Relaxed structures from a DFT study of these cases:
- Sn on Ga's site with added H near the interface of amorphous SiO2 on amorphous InGaZnO4 (model 2)
- Sn on Ga's site near the interface of amorphous SiO2 on amorphous InGaZnO4 (model 2)

They can include metastable forms and reference structures, such as a clean host or a free molecule. Learned potentials proposed many of the starting structures, and made any amorphous part.

A periodic cell (Ga19HIn20O150Si35SnZn20, charge +2), relaxed in r2SCAN:
246
Lattice="11 0 0 0 11 0 0 0 26.7144" pbc="T T T"
In 0.014 8.974 0.044
O 7.036 1.408 0.147
In 8.445 5.777 0.108
O 3.572 8.973 0.128
Zn 9.055 1.103 0.243
Zn 10.77 3.485 0.536
O 7.3 3.892 0.482
O 6.651 6.831 0.627
Zn 5.926 0.1 0.89
O 6.811 9.416 0.882
Ga 2.623 10.43 1.058
O 9.765 10.509 1.1
Zn 2.642 7.474 1.176
O 9.72 7.735 1.218
Zn 2.434 2.494 1.649
O 3.865 6.109 1.657
O 9.623 2.38 1.837
O 1.501 9.104 1.792
O 4.297 10.987 1.777
O 1.072 3.993 1.96
O 1.759 0.775 2.134
O 9.05 5.249 2.134
In 8.486 9.134 2.248
Zn 10.775 0.665 2.32
In 5.663 6.518 2.447
Zn 10.611 6.536 2.401
In 7.871 3.345 2.509
O 3.495 3.202 3.045
O 1.428 6.764 2.961
In 2.756 5.136 3.151
O 7.363 7.542 3.254
O 6.69 1.864 3.434
O 6.622 4.842 3.429
Ga 4.611 10.171 3.421
In 10.907 3.531 3.605
Ga 1.754 8.513 3.601
O 3.658 8.621 3.689
O 6.377 10.069 3.832
O 8.954 10.449 3.827
Ga 8.303 5.923 3.929
Zn 4.861 2.254 3.966
O 0.221 1.581 4.116
Zn 2.022 0.811 4.243
O 9.925 6.748 4.323
O 9.089 3.999 4.445
O 4.42 6.07 4.426
O 3.941 0.5 4.537
Ga 7.397 0.517 4.517
O 1.086 9.958 4.594
O 1.446 4.559 5.038
Zn 6.753 8.39 4.985
Zn 10.301 0.174 5.097
Ga 5.753 4.895 5.148
H 8.801 9.489 5.261
O 7.062 6.388 5.534
Ga 3.804 7.518 5.479
O 1.926 7.64 5.512
O 4.562 3.453 5.61
O 8.714 1.192 5.738
In 0.218 6.283 5.844
Ga 2.722 3.514 6.035
O 5.109 8.794 6.046
O 8.255 9.241 6.051
O 2.258 1.729 6.233
O 6.262 0.798 6.32
In 9.014 3.166 6.413
O 6.989 4.068 6.398
Ga 1.183 9.361 6.395
In 4.401 10.883 6.526
O 10.882 8.116 6.947
O 0.019 10.825 6.942
O 9.562 5.308 7.109
O 4.09 6.586 7.149
Zn 6.051 2.587 7.249
Ga 7.678 5.684 7.174
O 2.735 9.802 7.285
Zn 7.936 0.418 7.423
Ga 0.856 1.391 7.431
O 10.819 2.916 7.492
Zn 5.538 7.784 7.725
O 2.709 4.046 7.807
Sn 9.137 8.51 7.755
O 7.493 7.416 8.013
O 8.006 2.264 8.188
Ga 2.98 5.807 8.383
Zn 10.984 4.521 8.535
O 4.378 0.682 8.569
Zn 3.269 2.466 8.818
O 1.157 6.029 8.755
O 8.421 10.068 8.786
O 5.348 3.117 8.965
O 7.192 5.151 9.004
O 1.63 1.288 9.121
O 5.256 8.887 9.221
O 9.828 7.314 9.314
In 3.389 9.867 9.265
O 4.151 5.841 9.848
Ga 8.581 2.715 9.852
Ga 5.607 4.68 9.893
Ga 8.552 6.056 9.858
O 2.467 7.986 9.912
Ga 0.638 7.427 9.97
O 9.94 1.508 10.184
O 9.468 4.415 10.207
Zn 9.668 10.619 10.226
In 5.259 1.451 10.401
Ga 0.691 1.959 10.542
In 6.793 8.985 10.546
O 0.044 9.243 10.697
O 3.652 2.721 10.792
O 1.043 3.752 10.884
O 7.312 2.199 11.132
Ga 3.714 7.199 11.208
O 7.973 7.17 11.207
O 3.359 10.716 11.157
O 5.929 10.77 11.428
Ga 2.737 3.984 11.659
O 5.964 4.848 11.695
O 8.452 9.858 11.65
O 0.096 6.662 11.789
Zn 10.62 4.699 11.864
O 5.384 7.953 11.943
In 1.538 10.104 11.9
O 0.81 1.085 12.15
O 2.952 5.764 12.26
In 9.651 8.237 12.281
O 2.846 8.367 12.505
In 7.446 0.511 12.637
Zn 6.929 3.488 12.645
In 6.748 6.457 12.823
In 4.369 9.816 12.87
Zn 1.485 7.147 13.198
O 2.633 3.452 13.421
O 8.116 4.809 13.496
O 6.119 2.052 13.577
O 10.449 3.726 13.601
O 0.334 8.922 13.56
O 9.026 0.875 13.82
In 0.969 2.168 13.874
O 8.361 7.533 13.854
O 2.377 10.579 13.907
O 5.687 10.665 14.228
In 3.435 5.121 14.3
O 5.282 6.2 14.397
Si 9.209 4.227 14.576
Si 1.132 9.891 14.658
Si 5.587 1.178 14.846
O 0.121 0.1 15.056
Si 9.482 0.097 15.137
O 2.104 6.58 15.068
O 8.836 9.634 15.202
O 4.088 1.592 15.276
O 8.414 3.103 15.41
Si 8.216 8.172 15.351
O 4.043 8.224 15.613
O 1.585 2.583 15.726
O 9.814 5.224 15.712
Si 5.314 7.22 15.696
O 6.628 8.12 15.678
O 1.511 9.015 15.944
O 6.573 1.383 16.118
Si 2.54 7.789 16.11
Si 3.1 2.489 16.178
O 3.842 4.045 16.192
O 9.13 0.84 16.512
Si 8.017 2.001 16.527
O 8.951 7.446 16.571
O 5.129 6.236 16.96
Si 9.381 5.98 17.098
Si 4.648 4.779 17.471
O 3.104 1.993 17.689
O 2.611 7.443 17.664
O 8.142 5.244 17.832
O 5.915 3.912 17.881
O 8.083 2.606 18.01
O 10.549 6.166 18.186
O 0.708 0.802 18.417
Si 7.409 3.974 18.521
O 3.638 4.871 18.693
Si 1.971 1.786 18.821
Si 2.579 7.912 19.226
O 1.366 3.205 19.291
O 9.837 9.777 19.255
O 2.983 9.459 19.433
Si 10.826 0.05 19.573
Si 10.85 6.556 19.745
O 1.114 7.551 19.769
O 2.864 1.082 19.975
O 7.412 4.011 20.122
O 3.623 7.055 20.089
Si 3.784 5.463 20.21
O 9.903 1.132 20.372
O 9.67 7.425 20.444
O 0.122 5.166 20.543
Si 2.54 10.596 20.516
Si 9.268 8.987 20.604
O 0.943 10.491 20.617
Si 1.241 3.997 20.698
O 5.247 5.254 20.779
O 7.677 9.037 20.958
O 2.646 4.725 21.073
Si 6.513 4.492 21.391
Si 9.367 0.577 21.809
O 0.96 2.863 21.815
O 9.804 9.967 21.839
O 7.744 0.522 21.904
O 3.176 10.459 21.965
O 5.933 3.231 22.22
Si 7.217 9.991 22.219
O 7.339 5.516 22.289
O 5.629 9.833 22.317
O 10.019 1.488 22.969
Si 4.386 10.59 23.001
Si 0.445 2.229 23.198
O 4.88 1.085 23.339
O 9.636 4.952 23.385
O 8.895 7.393 23.385
Si 8.3 5.88 23.532
Si 5.346 2.602 23.567
O 7.829 9.703 23.702
O 1.383 1.171 24.02
O 4 3.35 24.149
O 0.972 5.952 24.224
O 0.457 3.421 24.278
Si 8.887 8.673 24.375
O 3.862 9.917 24.37
Si 10.793 4.864 24.482
O 6.498 2.758 24.714
O 3.249 7.314 24.759
O 7.611 5.624 24.94
O 10.298 9.245 24.857
Si 2.084 6.337 25.332
Si 4.02 8.632 25.325
O 5.611 8.341 25.374
Si 1.244 1.209 25.644
Si 3.503 3.494 25.675
O 8.184 8.171 25.778
O 2.777 4.924 25.877
O 10.27 4.907 26.042
O 10.831 1.75 26.245
O 2.425 2.317 26.226
Si 6.411 2.865 26.326
O 1.567 10.75 26.259
O 1.313 7.124 26.522
Si 6.741 8.207 26.489
O 4.801 3.141 26.639

A periodic cell (Ga19HIn20O150Si35SnZn20, charge +2), relaxed in r2SCAN:
246
Lattice="11 0 0 0 11 0 0 0 26.7144" pbc="T T T"
O 7.028 1.401 0.126
In 8.463 5.807 0.11
O 3.557 8.967 0.112
Zn 9.054 1.075 0.194
O 7.318 3.893 0.451
Zn 10.751 3.456 0.553
O 6.667 6.857 0.64
Zn 5.879 0.124 0.877
O 6.757 9.43 0.85
O 9.752 10.442 0.942
Ga 2.581 10.416 1.065
Zn 2.663 7.463 1.163
O 9.726 7.668 1.153
Zn 2.374 2.444 1.648
O 3.894 6.114 1.66
O 1.482 9.069 1.783
O 4.252 10.984 1.781
O 9.621 2.34 1.859
O 1.041 3.966 1.988
O 1.625 0.745 2.127
O 9.043 5.251 2.131
In 8.486 9.109 2.136
Zn 10.602 0.565 2.4
Zn 10.639 6.492 2.36
In 7.885 3.386 2.476
In 5.679 6.576 2.471
O 3.485 3.175 2.988
O 1.443 6.721 2.957
In 2.775 5.103 3.126
O 6.657 1.906 3.332
O 7.396 7.606 3.267
O 6.648 4.878 3.425
Ga 4.625 10.171 3.436
O 9.037 10.643 3.504
In 10.928 3.409 3.643
Ga 1.741 8.477 3.582
O 3.656 8.617 3.637
O 6.413 10.119 3.794
Zn 4.843 2.251 3.94
Ga 8.327 5.96 3.909
Zn 1.942 0.711 4.155
Ga 7.502 0.554 4.268
O 0.192 1.506 4.321
O 9.96 6.763 4.288
O 9.119 3.989 4.449
O 4.458 6.072 4.408
O 3.862 0.511 4.476
O 1.033 9.891 4.6
O 1.473 4.513 5.056
Ga 5.782 4.902 5.135
Zn 6.956 8.544 5.054
Zn 10.139 10.933 5.164
Ga 3.842 7.543 5.402
O 7.157 6.415 5.511
O 1.954 7.624 5.485
O 8.618 1.173 5.641
O 4.562 3.474 5.565
In 0.241 6.26 5.791
O 5.118 8.854 5.93
Ga 2.751 3.499 6.06
O 8.332 9.489 6.167
O 6.112 0.878 6.384
O 2.395 1.684 6.402
In 9.03 3.084 6.381
O 6.997 4.08 6.413
Ga 1.213 9.298 6.399
In 4.221 0.103 6.53
O 10.936 8.05 6.989
O 0.01 10.741 6.992
O 9.614 5.261 7.096
Ga 7.768 5.662 7.099
O 4.056 6.639 7.124
Zn 7.777 0.253 7.262
Zn 6.093 2.594 7.3
O 2.747 9.799 7.307
Ga 0.861 1.314 7.444
O 10.848 2.857 7.467
Zn 5.329 8.016 7.652
Sn 9.201 8.647 7.731
O 2.733 4.064 7.83
O 7.385 7.562 7.844
O 8.043 2.18 8.153
Ga 2.995 5.838 8.384
Zn 0.079 4.473 8.455
O 4.356 0.736 8.658
H 7.206 7.14 8.705
Zn 3.235 2.462 8.838
O 1.174 5.996 8.823
O 8.334 10.02 8.93
O 5.458 3.193 9.011
O 7.222 5.425 8.99
O 1.617 1.231 9.153
O 9.79 7.304 9.256
O 5.222 8.867 9.301
In 3.37 9.926 9.308
Ga 8.597 2.62 9.826
O 4.185 5.904 9.837
Ga 5.659 4.775 9.883
O 2.44 8.021 9.922
Ga 8.693 5.985 9.989
Ga 0.616 7.428 9.964
O 9.959 1.462 10.21
O 9.461 4.327 10.246
Zn 9.635 10.596 10.292
In 5.306 1.527 10.421
Ga 0.702 1.919 10.578
In 6.805 9.076 10.582
O 0.009 9.21 10.732
O 3.661 2.749 10.777
O 1.046 3.715 10.903
O 7.345 2.189 11.15
Ga 3.726 7.235 11.201
O 8.008 7.18 11.221
O 3.33 10.719 11.215
O 5.915 10.821 11.454
Ga 2.738 3.987 11.664
O 6.034 4.882 11.676
O 0.071 6.634 11.785
O 8.444 9.868 11.758
Zn 10.644 4.654 11.897
In 1.521 10.069 11.93
O 5.405 7.988 11.971
O 0.803 1.057 12.192
O 2.971 5.767 12.249
In 9.65 8.233 12.334
O 2.853 8.354 12.524
Zn 6.978 3.506 12.635
In 7.431 0.523 12.698
In 6.759 6.487 12.838
In 4.361 9.835 12.901
Zn 1.492 7.121 13.188
O 2.636 3.456 13.426
O 8.145 4.821 13.503
O 6.121 2.105 13.596
O 10.467 3.72 13.637
O 0.342 8.906 13.584
O 9.029 0.902 13.859
In 0.981 2.157 13.899
O 8.362 7.527 13.895
O 2.383 10.559 13.946
O 5.701 10.706 14.235
In 3.449 5.122 14.301
O 5.29 6.208 14.407
Si 9.223 4.238 14.597
Si 1.132 9.877 14.691
Si 5.59 1.219 14.859
O 0.123 0.089 15.082
O 2.105 6.569 15.069
Si 9.484 0.106 15.165
O 8.832 9.643 15.216
O 4.085 1.608 15.282
O 8.427 3.122 15.44
Si 8.208 8.184 15.382
O 4.032 8.222 15.621
O 1.589 2.598 15.745
O 9.818 5.252 15.723
Si 5.312 7.229 15.707
O 6.617 8.143 15.691
O 1.494 8.992 15.974
O 6.575 1.412 16.132
Si 2.534 7.772 16.121
Si 3.104 2.506 16.193
O 3.851 4.057 16.199
O 9.129 0.845 16.54
Si 8.024 2.014 16.549
O 8.934 7.461 16.608
O 5.137 6.245 16.971
Si 9.382 5.992 17.116
Si 4.653 4.789 17.483
O 3.115 2.004 17.701
O 2.613 7.422 17.674
O 5.92 3.922 17.895
O 8.151 5.247 17.852
O 8.086 2.611 18.032
O 10.562 6.173 18.19
O 0.713 0.807 18.405
Si 7.412 3.98 18.54
O 3.634 4.877 18.696
Si 1.972 1.792 18.823
Si 2.58 7.909 19.231
O 9.836 9.78 19.231
O 1.364 3.21 19.288
O 2.982 9.458 19.423
Si 10.825 0.052 19.555
Si 10.851 6.559 19.752
O 1.116 7.552 19.781
O 2.86 1.083 19.976
O 7.412 4.009 20.139
O 3.624 7.057 20.1
Si 3.779 5.464 20.215
O 9.902 1.136 20.352
O 9.664 7.43 20.434
O 0.117 5.167 20.548
Si 2.535 10.593 20.509
Si 9.261 8.993 20.581
O 0.938 10.487 20.6
Si 1.236 3.997 20.699
O 5.243 5.25 20.774
O 7.668 9.046 20.926
O 2.64 4.726 21.076
Si 6.495 4.476 21.398
Si 9.358 0.581 21.786
O 0.957 2.854 21.806
O 9.795 9.973 21.814
O 7.735 0.531 21.87
O 3.165 10.451 21.958
O 5.898 3.211 22.204
Si 7.208 10 22.189
O 7.308 5.489 22.315
O 5.621 9.834 22.291
O 10.01 1.484 22.952
Si 4.378 10.578 22.991
Si 0.438 2.22 23.188
O 4.872 1.07 23.345
O 9.615 4.952 23.401
O 8.846 7.392 23.354
Si 8.278 5.878 23.541
Si 5.33 2.59 23.564
O 7.826 9.72 23.67
O 1.374 1.163 24.012
O 3.983 3.331 24.149
O 0.957 5.937 24.227
O 0.446 3.413 24.264
Si 8.872 8.675 24.341
O 3.854 9.899 24.354
Si 10.779 4.849 24.488
O 6.493 2.764 24.696
O 3.228 7.299 24.743
O 10.312 9.195 24.787
O 7.602 5.649 24.959
Si 2.076 6.315 25.327
O 5.587 8.3 25.348
Si 4.001 8.615 25.31
Si 1.232 1.199 25.636
Si 3.499 3.477 25.68
O 8.165 8.215 25.757
O 2.772 4.908 25.88
O 10.268 4.883 26.051
O 10.818 1.751 26.221
O 2.418 2.3 26.23
O 1.563 10.738 26.244
Si 6.416 2.865 26.311
O 1.316 7.101 26.525
Si 6.719 8.213 26.464
O 4.806 3.132 26.631
In 0.019 8.94 26.693

A periodic cell (Ga19HIn20O150Si35SnZn20, charge +2), relaxed in r2SCAN:
246
Lattice="11 0 0 0 11 0 0 0 26.7144" pbc="T T T"
O 7.013 1.431 0.144
In 8.436 5.82 0.109
O 3.544 8.985 0.112
Zn 9.036 1.118 0.207
O 7.293 3.92 0.473
Zn 10.75 3.493 0.552
O 6.635 6.87 0.637
O 6.747 9.451 0.84
Zn 5.869 0.14 0.876
O 9.738 10.485 0.951
Ga 2.56 10.437 1.06
Zn 2.636 7.487 1.158
O 9.699 7.726 1.175
Zn 2.37 2.465 1.68
O 3.852 6.14 1.677
O 4.228 0.017 1.761
O 1.483 9.078 1.79
O 9.612 2.392 1.866
O 1.043 3.994 1.982
O 1.618 0.76 2.131
O 9.02 5.295 2.132
In 8.46 9.17 2.159
Zn 10.589 0.606 2.4
Zn 10.596 6.554 2.387
In 7.866 3.417 2.504
In 5.645 6.599 2.469
O 1.394 6.746 3.017
O 3.45 3.198 3.052
In 2.745 5.137 3.153
O 7.355 7.64 3.254
O 6.639 1.949 3.37
O 6.624 4.921 3.438
Ga 4.589 10.208 3.409
O 8.995 10.712 3.515
In 10.905 3.447 3.625
Ga 1.736 8.502 3.596
O 3.639 8.653 3.692
O 6.374 10.16 3.762
Ga 8.289 6.002 3.915
Zn 4.834 2.287 3.986
Zn 1.945 0.738 4.174
O 0.205 1.548 4.293
O 9.896 6.849 4.308
Ga 7.441 0.593 4.357
O 9.117 4.061 4.447
O 4.421 6.116 4.426
O 3.857 0.528 4.491
O 1.018 9.906 4.602
Zn 6.866 8.578 4.996
Zn 10.139 0.035 5.128
O 1.443 4.536 5.06
Ga 5.764 4.968 5.159
O 7.098 6.477 5.53
Ga 3.829 7.571 5.478
O 8.648 1.275 5.64
O 4.551 3.524 5.617
O 1.936 7.63 5.557
In 0.195 6.276 5.774
O 5.115 8.871 6.018
Ga 2.724 3.514 6.051
O 8.165 9.65 6.073
O 6.132 0.919 6.282
O 2.382 1.709 6.389
In 9.027 3.179 6.404
O 7.007 4.132 6.389
Ga 1.169 9.311 6.402
In 4.291 -0.001 6.511
O 10.844 8.075 6.968
O 10.974 10.766 6.96
O 9.629 5.283 7.103
Ga 7.76 5.734 7.136
O 4.15 6.624 7.15
Zn 6.051 2.649 7.215
Zn 7.799 0.381 7.27
O 2.699 9.819 7.304
Ga 0.865 1.31 7.427
O 10.837 2.847 7.48
Sn 9.071 8.698 7.51
Zn 5.632 7.854 7.65
O 2.618 4.098 7.833
O 7.59 7.456 7.972
O 8.013 2.207 8.161
Zn 0.359 4.423 8.353
Ga 3.035 5.874 8.383
O 4.384 0.66 8.609
Zn 3.261 2.451 8.803
O 1.205 6.059 8.811
O 5.327 3.124 8.934
O 7.183 5.191 8.946
O 8.41 9.987 8.905
O 1.624 1.271 9.134
O 5.284 8.813 9.237
In 3.447 9.837 9.261
O 9.86 7.258 9.358
Ga 8.583 2.64 9.833
Ga 5.626 4.675 9.858
O 4.171 5.822 9.864
Ga 8.533 5.909 9.926
H 9.477 7.948 9.919
O 2.54 7.972 9.944
Ga 0.748 7.387 10.073
O 9.95 1.468 10.213
Zn 9.686 10.592 10.268
In 5.274 1.441 10.395
O 9.359 4.323 10.373
In 6.862 8.995 10.506
Ga 0.695 1.945 10.552
O 0.06 9.171 10.73
O 3.663 2.713 10.786
O 1.05 3.747 10.868
O 7.3 2.143 11.117
Ga 3.793 7.186 11.228
O 8.067 7.165 11.203
O 3.384 10.691 11.162
O 5.958 10.74 11.417
Ga 2.749 3.977 11.65
O 6.062 4.849 11.644
O 8.498 9.822 11.725
O 0.136 6.638 11.841
Zn 10.622 4.656 11.887
O 5.453 7.936 11.946
In 1.573 10.09 11.915
O 0.825 1.064 12.159
O 3.003 5.751 12.268
In 9.696 8.232 12.429
O 2.9 8.352 12.527
Zn 6.98 3.466 12.611
In 7.452 0.486 12.654
In 6.791 6.441 12.822
In 4.42 9.805 12.856
Zn 1.552 7.124 13.223
O 2.637 3.447 13.413
O 8.128 4.777 13.523
O 6.141 2.063 13.582
O 10.471 3.704 13.633
O 0.391 8.912 13.588
O 9.031 0.855 13.845
In 0.991 2.15 13.884
O 8.382 7.473 13.909
O 2.406 10.583 13.921
O 5.724 10.67 14.219
In 3.466 5.097 14.309
O 5.308 6.195 14.393
Si 9.227 4.205 14.602
Si 1.173 9.896 14.687
Si 5.608 1.183 14.845
O 0.141 0.091 15.073
O 2.136 6.563 15.088
Si 9.501 0.073 15.154
O 8.895 9.587 15.192
O 4.105 1.578 15.275
O 8.458 3.075 15.449
Si 8.23 8.148 15.393
O 4.066 8.213 15.626
O 1.61 2.578 15.731
O 9.82 5.224 15.727
Si 5.336 7.209 15.698
O 6.639 8.129 15.688
O 1.545 9.011 15.966
O 6.583 1.377 16.125
Si 2.568 7.776 16.128
Si 3.124 2.477 16.184
O 3.877 4.028 16.192
O 9.124 0.788 16.536
Si 8.032 1.97 16.55
O 8.937 7.426 16.627
O 5.164 6.217 16.957
Si 9.392 5.955 17.128
Si 4.671 4.766 17.478
O 3.12 1.987 17.696
O 2.635 7.432 17.681
O 5.928 3.894 17.908
O 8.169 5.2 17.865
O 8.085 2.564 18.036
O 10.572 6.151 18.198
O 0.712 0.801 18.4
Si 7.422 3.936 18.551
O 3.635 4.875 18.676
Si 1.972 1.786 18.816
Si 2.59 7.908 19.241
O 9.832 9.776 19.233
O 1.363 3.205 19.281
O 2.998 9.454 19.441
Si 10.824 0.047 19.553
Si 10.86 6.555 19.757
O 1.121 7.554 19.776
O 2.856 1.082 19.974
O 3.626 7.044 20.106
O 7.425 3.966 20.151
Si 3.789 5.45 20.2
O 9.906 1.134 20.349
O 9.67 7.428 20.435
Si 2.535 10.595 20.514
O 0.135 5.168 20.558
Si 9.26 8.99 20.585
O 0.938 10.479 20.594
Si 1.246 3.989 20.696
O 5.261 5.233 20.734
O 7.667 9.044 20.93
O 2.659 4.704 21.065
Si 6.499 4.465 21.394
Si 9.359 0.583 21.783
O 0.962 2.85 21.805
O 9.795 9.973 21.815
O 7.735 0.533 21.862
O 3.155 10.47 21.968
O 5.885 3.221 22.218
Si 7.202 10.005 22.186
O 7.301 5.494 22.302
O 5.613 9.851 22.287
O 10.006 1.491 22.947
Si 4.373 10.593 22.996
Si 0.431 2.23 23.189
O 4.869 1.081 23.359
O 9.602 4.962 23.392
O 8.831 7.399 23.352
Si 8.262 5.884 23.536
Si 5.316 2.604 23.58
O 7.813 9.727 23.671
O 1.363 1.179 24.023
O 3.966 3.342 24.161
O 0.94 5.955 24.225
O 0.434 3.43 24.258
Si 8.857 8.68 24.342
O 3.845 9.912 24.356
Si 10.763 4.865 24.483
O 6.474 2.785 24.715
O 3.21 7.314 24.749
O 10.293 9.204 24.79
O 7.585 5.651 24.952
Si 2.054 6.333 25.33
O 5.574 8.314 25.345
Si 3.989 8.629 25.312
Si 1.214 1.221 25.646
Si 3.478 3.494 25.691
O 8.15 8.21 25.756
O 2.749 4.925 25.884
O 10.247 4.905 26.044
O 10.802 1.782 26.227
O 2.402 2.315 26.243
O 1.533 10.753 26.247
Si 6.395 2.891 26.33
O 1.29 7.12 26.526
Si 6.704 8.227 26.464
O 4.784 3.158 26.648
In 10.991 8.969 26.702

A periodic cell (Ga19HIn20O150Si35SnZn20, charge +2), relaxed in r2SCAN:
246
Lattice="11 0 0 0 11 0 0 0 26.7144" pbc="T T T"
In 0.021 8.972 0.049
O 7.025 1.44 0.125
In 8.434 5.831 0.125
O 3.558 8.977 0.105
Zn 9.027 1.128 0.276
O 7.3 3.922 0.475
Zn 10.697 3.496 0.561
O 6.627 6.869 0.68
Zn 5.901 0.148 0.841
O 6.729 9.432 0.857
O 9.708 7.676 1.139
Ga 2.642 10.435 1.067
O 9.69 10.516 1.149
Zn 2.644 7.475 1.157
Zn 2.35 2.541 1.594
O 3.839 6.109 1.678
O 1.516 9.115 1.799
O 4.318 10.972 1.784
O 9.574 2.375 1.865
O 0.981 4.008 1.984
O 1.775 0.795 2.132
In 8.424 9.055 2.145
O 9.002 5.3 2.16
Zn 10.822 0.592 2.303
Zn 10.596 6.526 2.404
In 7.851 3.418 2.518
In 5.6 6.607 2.519
O 3.372 3.23 3.016
O 1.403 6.788 2.977
In 2.709 5.166 3.183
O 7.309 7.621 3.316
O 6.559 2.009 3.411
Ga 4.716 10.166 3.421
O 6.614 4.913 3.451
In 10.894 3.395 3.636
Ga 1.839 8.511 3.607
O 3.774 8.595 3.623
O 9.577 9.575 3.833
O 6.55 10.219 3.797
Zn 4.728 2.33 3.921
Ga 8.268 5.976 3.954
O 0.123 1.412 4.129
Zn 2.005 0.773 4.245
H 9.755 8.702 4.241
O 9.901 6.8 4.339
O 9.097 4 4.444
O 4.409 6.077 4.444
O 3.986 0.495 4.504
O 1.279 9.943 4.638
Ga 7.049 0.782 4.682
O 1.413 4.523 5.044
Zn 6.97 8.579 5.094
Zn 10.127 10.95 5.129
Ga 5.748 4.915 5.169
O 8.636 1.174 5.523
Ga 3.863 7.537 5.51
O 1.977 7.604 5.521
O 4.528 3.489 5.575
O 7.089 6.419 5.572
In 0.217 6.264 5.846
Ga 2.712 3.513 6.049
O 5.144 8.864 6.013
O 2.286 1.696 6.216
O 8.193 9.526 6.313
O 6.155 0.883 6.363
In 9.02 3.108 6.377
O 6.991 4.051 6.392
Ga 1.192 9.324 6.41
In 4.276 10.951 6.54
O 10.849 8.105 6.892
O 0 10.8 6.926
O 9.582 5.262 7.091
Ga 7.711 5.654 7.178
O 4.161 6.609 7.169
Zn 6.102 2.613 7.347
O 2.716 9.777 7.334
Zn 7.909 0.251 7.365
Ga 0.853 1.355 7.409
O 10.838 2.894 7.427
Zn 5.625 7.835 7.691
O 2.746 4.045 7.812
Sn 9.122 8.545 7.777
O 8.049 2.135 8.126
O 7.538 7.343 8.081
Ga 3.019 5.821 8.381
Zn 10.991 4.505 8.512
O 4.368 0.67 8.588
O 1.184 6.02 8.719
Zn 3.274 2.466 8.845
O 5.36 3.092 9.025
O 7.242 5.058 9.009
O 8.388 9.997 8.986
O 1.629 1.304 9.096
O 5.309 8.867 9.231
O 9.877 7.307 9.296
In 3.446 9.815 9.289
Ga 8.591 2.679 9.807
Ga 8.582 6.055 9.824
Ga 5.645 4.673 9.915
O 4.178 5.812 9.856
O 2.509 7.942 9.909
Ga 0.67 7.408 9.968
O 9.962 1.499 10.18
O 9.508 4.389 10.158
Zn 9.704 10.61 10.31
In 5.24 1.412 10.448
Ga 0.71 1.958 10.538
In 6.889 8.999 10.524
O 0.097 9.228 10.716
O 3.634 2.681 10.817
O 1.067 3.748 10.889
O 7.337 2.188 11.113
O 8.026 7.148 11.204
Ga 3.765 7.179 11.213
O 3.413 10.707 11.165
O 5.983 10.748 11.44
Ga 2.755 3.979 11.67
O 5.981 4.84 11.715
Zn 10.627 4.684 11.846
O 0.136 6.64 11.787
O 8.508 9.842 11.755
O 5.434 7.941 11.936
In 1.585 10.101 11.913
O 0.836 1.077 12.144
O 2.989 5.757 12.269
In 9.698 8.205 12.305
O 2.893 8.359 12.5
Zn 6.97 3.474 12.63
In 7.486 0.507 12.655
In 6.789 6.453 12.82
In 4.431 9.786 12.87
Zn 1.529 7.137 13.196
O 2.657 3.451 13.434
O 8.148 4.796 13.487
O 6.141 2.046 13.57
O 10.479 3.724 13.601
O 0.376 8.893 13.579
O 9.057 0.908 13.845
In 0.99 2.163 13.87
O 8.396 7.508 13.874
O 2.403 10.57 13.911
O 5.718 10.661 14.239
In 3.475 5.117 14.305
O 5.318 6.198 14.401
Si 9.239 4.225 14.575
Si 1.161 9.879 14.668
Si 5.613 1.177 14.847
O 0.144 0.084 15.063
Si 9.507 0.101 15.148
O 2.143 6.578 15.074
O 8.849 9.641 15.193
O 4.114 1.586 15.283
O 8.447 3.111 15.425
Si 8.247 8.172 15.358
O 4.079 8.222 15.621
O 1.604 2.564 15.727
O 9.837 5.234 15.708
Si 5.347 7.214 15.702
O 6.661 8.113 15.693
O 1.549 9.015 15.96
O 6.6 1.393 16.117
Si 2.576 7.786 16.116
Si 3.119 2.482 16.179
O 3.864 4.038 16.196
O 9.153 0.838 16.527
Si 8.044 2.004 16.535
O 8.991 7.459 16.582
O 5.152 6.227 16.963
Si 9.399 5.981 17.096
Si 4.66 4.775 17.478
O 3.115 1.999 17.696
O 2.643 7.442 17.672
O 8.147 5.249 17.814
O 5.921 3.91 17.912
O 8.097 2.612 18.019
O 10.557 6.146 18.197
O 0.715 0.802 18.411
Si 7.425 3.984 18.526
O 3.633 4.88 18.687
Si 1.976 1.789 18.819
Si 2.586 7.915 19.23
O 9.837 9.777 19.25
O 1.363 3.202 19.299
O 2.995 9.46 19.444
Si 10.829 0.049 19.562
Si 10.858 6.557 19.749
O 1.111 7.567 19.756
O 2.863 1.086 19.978
O 7.446 4.04 20.13
O 3.61 7.052 20.112
Si 3.788 5.461 20.206
O 9.908 1.134 20.361
O 9.675 7.424 20.448
Si 2.539 10.6 20.517
O 0.146 5.178 20.561
Si 9.269 8.986 20.599
O 0.942 10.488 20.61
Si 1.252 3.996 20.706
O 5.261 5.263 20.749
O 7.676 9.033 20.95
O 2.668 4.704 21.078
Si 6.522 4.512 21.384
Si 9.361 0.579 21.792
O 0.961 2.869 21.829
O 9.799 9.971 21.834
O 7.738 0.526 21.876
O 3.163 10.475 21.974
O 5.933 3.249 22.205
Si 7.21 9.998 22.199
O 7.311 5.546 22.306
O 5.62 9.847 22.294
O 10.003 1.49 22.959
Si 4.387 10.609 22.991
Si 0.424 2.231 23.201
O 4.891 1.102 23.33
O 9.589 4.952 23.404
O 8.89 7.41 23.412
Si 5.345 2.624 23.553
Si 8.271 5.905 23.552
O 7.809 9.721 23.69
O 1.355 1.173 24.034
O 3.99 3.358 24.134
O 0.927 5.948 24.227
O 0.412 3.414 24.29
Si 8.858 8.7 24.389
O 3.875 9.944 24.369
Si 10.752 4.859 24.493
O 6.494 2.799 24.701
O 3.186 7.344 24.715
O 10.261 9.282 24.887
O 7.579 5.671 24.964
Si 2.053 6.346 25.314
O 5.564 8.28 25.343
Si 3.987 8.636 25.296
Si 1.224 1.218 25.655
Si 3.495 3.513 25.66
O 8.129 8.215 25.785
O 2.77 4.944 25.856
O 10.235 4.909 26.053
O 2.41 2.338 26.216
O 10.818 1.749 26.285
Si 6.407 2.906 26.313
O 1.555 10.762 26.28
O 1.301 7.13 26.519
Si 6.678 8.204 26.476
O 4.794 3.166 26.625
